Relaxed structures: R-3c Al2O3(01-12) on R-3m LiRhO2(0001)

2 cells of Al2O3(01-12) on 6 of LiRhO2(0001), with [01-1-1] along [10-10]; the film is strained by +2.8% and −4.2% in the plane and +1.0% along its normal. The learned potential PET-MAD placed the film on the substrate, for up to three pairs of terminations. DFT then relaxed up to 6 Å on each side of the interface, with the rest of the substrate held and the rest of the film rigid, and the same atoms of each slab alone.

The interface (40 Al, 24 Li, 108 O and 24 Rh atoms), relaxed in r2SCAN+rVV10:
196
Lattice="0 5.2556 0 -9.1029 0 0 0 0 50.4" pbc="T T F"
Li -6.068 3.55 7.603
Li -3.034 3.55 7.603
Li 0 3.55 7.603
O -7.587 2.678 8.376
O -4.553 2.678 8.376
O -1.518 2.678 8.376
O -6.07 5.221 8.446
O -3.035 5.221 8.446
O -0.001 5.221 8.446
Rh -6.07 1.746 9.466
Rh -3.036 1.746 9.466
Rh -0.002 1.746 9.466
Rh -7.587 4.392 9.537
Rh -4.553 4.392 9.537
Rh -1.519 4.392 9.537
O -7.589 0.913 10.57
O -4.554 0.913 10.57
O -1.52 0.913 10.57
O -6.07 3.472 10.602
O -3.035 3.472 10.602
O -0.001 3.472 10.602
Li -7.582 2.633 11.815
Li -4.548 2.633 11.815
Li -1.514 2.633 11.815
Li -9.098 5.253 11.832
Li -6.063 5.253 11.832
Li -3.029 5.253 11.832
O -6.069 1.752 13.05
O -3.034 1.752 13.05
O 0 1.752 13.05
O -7.586 4.38 13.05
O -4.551 4.38 13.05
O -1.517 4.38 13.05
Rh -7.586 0.876 14.135
Rh -4.551 0.876 14.135
Rh -1.517 0.876 14.135
Rh -6.069 3.504 14.135
Rh -3.034 3.504 14.135
Rh 0 3.504 14.135
O -6.069 0 15.22
O -3.034 0 15.22
O 0 0 15.22
O -7.586 2.628 15.22
O -4.551 2.628 15.22
O -1.517 2.628 15.22
Li -6.069 1.752 16.464
Li -3.034 1.752 16.464
Li 0 1.752 16.464
Li -7.586 4.38 16.464
Li -4.551 4.38 16.464
Li -1.517 4.38 16.464
O -7.586 0.876 17.708
O -4.551 0.876 17.708
O -1.517 0.876 17.708
O -6.069 3.504 17.708
O -3.034 3.504 17.708
O 0 3.504 17.708
Rh -6.069 0 18.793
Rh -3.034 0 18.793
Rh 0 0 18.793
Rh -7.586 2.628 18.793
Rh -4.551 2.628 18.793
Rh -1.517 2.628 18.793
O -6.069 1.752 19.878
O -3.034 1.752 19.878
O 0 1.752 19.878
O -7.586 4.38 19.878
O -4.551 4.38 19.878
O -1.517 4.38 19.878
Li -1.547 0.936 21.055
Li -9.088 3.536 21.093
Li -3.031 3.519 21.112
Li -7.542 0.837 21.157
Li -4.567 0.777 21.161
Li -6.051 3.357 21.205
O -1.576 2.566 22.183
O -8.949 5.186 22.292
O -3.137 5.227 22.322
O -7.42 2.687 22.49
O -6.042 0.16 22.649
O -4.64 2.757 22.562
Rh -9.076 1.733 23.298
Rh -1.5 4.356 23.259
Rh -3.035 1.748 23.379
Rh -7.562 4.448 23.578
Rh -4.515 4.476 23.623
Rh -6.063 1.857 23.746
O -1.473 0.809 24.241
O -2.893 3.478 24.347
O -0.111 3.444 24.375
O -7.747 0.96 24.553
O -4.414 1.045 24.87
O -5.967 3.665 24.931
Li -1.509 2.285 25.212
Li -8.072 3.042 25.684
Li -3.858 3.221 25.823
Al -3.907 0.953 26.705
O -2.416 2.023 26.737
O -6.971 1.986 26.79
O -7.765 4.517 26.79
O -3.118 4.589 26.756
Al -6.19 3.708 26.882
Al -8.331 0.938 27.151
Al -1.692 3.744 27.298
O -4.763 2.666 27.543
O -5.306 0.008 27.593
O -0.757 0.007 27.726
O -0.248 2.61 27.657
Al -6.123 1.538 28.432
Al -1.702 1.459 28.462
Al -8.377 4.049 28.511
Al -3.958 4.181 28.48
O -7.708 0.649 28.889
O -3.225 0.642 28.899
O -6.82 3.282 28.902
O -2.369 3.296 28.92
O -5.451 1.555 30.177
O -0.917 1.552 30.172
O -4.612 4.181 30.198
O -0.048 4.164 30.183
Al -8.436 0.729 30.559
Al -3.886 0.73 30.572
Al -6.173 3.348 30.58
Al -1.63 3.349 30.586
O -7.584 2.227 31.296
O -3.029 2.23 31.304
O -7.038 4.858 31.297
O -2.479 4.855 31.304
Al -6.177 1.11 32.004
Al -1.626 1.11 32.004
Al -8.437 3.737 32.005
Al -3.885 3.737 32.005
O -4.598 0.285 32.359
O -0.046 0.285 32.359
O -5.467 2.915 32.359
O -0.916 2.915 32.359
O -6.873 1.186 33.713
O -2.322 1.186 33.713
O -7.742 3.816 33.715
O -3.19 3.816 33.715
Al -8.455 0.363 34.069
Al -3.904 0.363 34.069
Al -6.16 2.992 34.069
Al -1.608 2.992 34.069
O -4.755 1.871 34.788
O -0.204 1.871 34.788
O -5.306 4.496 34.792
O -0.755 4.496 34.792
Al -6.161 0.747 35.511
Al -1.609 0.747 35.511
Al -8.453 3.375 35.51
Al -3.902 3.375 35.51
O -6.874 2.551 35.865
O -2.322 2.551 35.865
O -7.743 5.18 35.865
O -3.192 5.18 35.865
O -5.466 0.826 37.221
O -0.915 0.826 37.221
O -4.598 3.452 37.219
O -0.046 3.452 37.219
Al -8.436 0.002 37.575
Al -3.884 0.002 37.575
Al -6.18 2.629 37.575
Al -1.628 2.629 37.575
O -7.582 1.506 38.298
O -3.03 1.506 38.298
O -7.031 4.136 38.294
O -2.479 4.136 38.294
Al -6.178 0.389 39.015
Al -1.627 0.389 39.015
Al -8.436 3.017 39.015
Al -3.884 3.017 39.015
O -5.458 2.19 39.393
O -0.907 2.19 39.393
O -4.604 4.816 39.392
O -0.053 4.816 39.392
O -6.882 0.45 40.692
O -2.33 0.45 40.692
O -7.73 3.077 40.691
O -3.179 3.077 40.691
Al -6.137 2.28 41.123
Al -1.586 2.28 41.123
Al -8.475 4.907 41.123
Al -3.923 4.907 41.123
O -4.769 1.146 41.895
O -0.217 1.146 41.895
O -5.292 3.773 41.896
O -0.741 3.773 41.896
Al -6.291 0.086 42.443
Al -1.739 0.086 42.443
Al -8.321 2.713 42.443
Al -3.769 2.713 42.443
O -6.898 1.765 42.856
O -2.347 1.765 42.856
O -7.712 4.392 42.856
O -3.16 4.392 42.856

The strained slab of R-3c Al2O3(01-12) alone (40 Al and 60 O atoms), relaxed in r2SCAN+rVV10:
100
Lattice="0 5.2556 0 -9.1029 0 0 0 0 30.24" pbc="T T F"
O -6.894 1.942 7.058
O -2.343 1.942 7.058
O -7.71 4.569 7.058
O -3.158 4.569 7.058
Al -8.318 0.996 7.467
Al -3.766 0.996 7.467
Al -6.286 3.624 7.467
Al -1.735 3.623 7.467
O -4.763 2.562 8.021
O -0.211 2.562 8.021
O -5.289 5.19 8.021
O -0.738 5.19 8.021
Al -6.135 1.433 8.788
Al -1.584 1.432 8.788
Al -8.469 4.06 8.788
Al -3.917 4.06 8.788
O -7.728 0.637 9.219
O -3.176 0.637 9.219
O -6.877 3.265 9.219
O -2.325 3.265 9.219
O -5.455 1.52 10.515
O -0.903 1.52 10.515
O -4.598 4.148 10.515
O -0.047 4.148 10.515
Al -8.43 0.695 10.898
Al -3.879 0.695 10.898
Al -6.174 3.324 10.898
Al -1.623 3.324 10.898
O -7.576 2.203 11.62
O -3.025 2.203 11.621
O -7.029 4.83 11.62
O -2.477 4.83 11.62
Al -6.172 1.083 12.33
Al -1.621 1.083 12.33
Al -8.431 3.711 12.331
Al -3.88 3.711 12.331
O -4.593 0.259 12.685
O -0.041 0.259 12.685
O -5.462 2.888 12.685
O -0.911 2.888 12.685
O -6.868 1.16 14.039
O -2.317 1.16 14.039
O -7.737 3.789 14.041
O -3.185 3.789 14.041
Al -8.45 0.337 14.395
Al -3.899 0.337 14.395
Al -6.155 2.965 14.395
Al -1.603 2.965 14.395
O -4.75 1.844 15.114
O -0.199 1.844 15.114
O -5.301 4.469 15.118
O -0.75 4.469 15.118
Al -6.156 0.721 15.837
Al -1.604 0.721 15.837
Al -8.448 3.349 15.836
Al -3.896 3.349 15.836
O -6.869 2.524 16.191
O -2.317 2.524 16.191
O -7.738 5.154 16.191
O -3.186 5.154 16.191
O -5.461 0.799 17.547
O -0.909 0.799 17.547
O -4.593 3.425 17.545
O -0.041 3.425 17.545
Al -6.174 2.603 17.901
Al -1.623 2.603 17.901
Al -8.43 5.231 17.901
Al -3.879 5.231 17.901
O -7.577 1.479 18.624
O -3.025 1.479 18.624
O -7.026 4.11 18.62
O -2.474 4.11 18.62
Al -6.173 0.362 19.341
Al -1.622 0.362 19.341
Al -8.431 2.99 19.341
Al -3.879 2.99 19.341
O -5.453 2.163 19.719
O -0.902 2.163 19.719
O -4.599 4.789 19.717
O -0.048 4.789 19.717
O -6.877 0.423 21.018
O -2.325 0.423 21.018
O -7.725 3.051 21.017
O -3.173 3.051 21.017
Al -6.132 2.253 21.449
Al -1.58 2.253 21.449
Al -8.47 4.88 21.448
Al -3.918 4.88 21.448
O -4.764 1.119 22.221
O -0.212 1.119 22.221
O -5.287 3.747 22.222
O -0.735 3.747 22.222
Al -6.286 0.059 22.769
Al -1.734 0.059 22.769
Al -8.316 2.687 22.769
Al -3.764 2.687 22.769
O -6.893 1.739 23.182
O -2.342 1.739 23.182
O -7.706 4.366 23.182
O -3.155 4.366 23.182
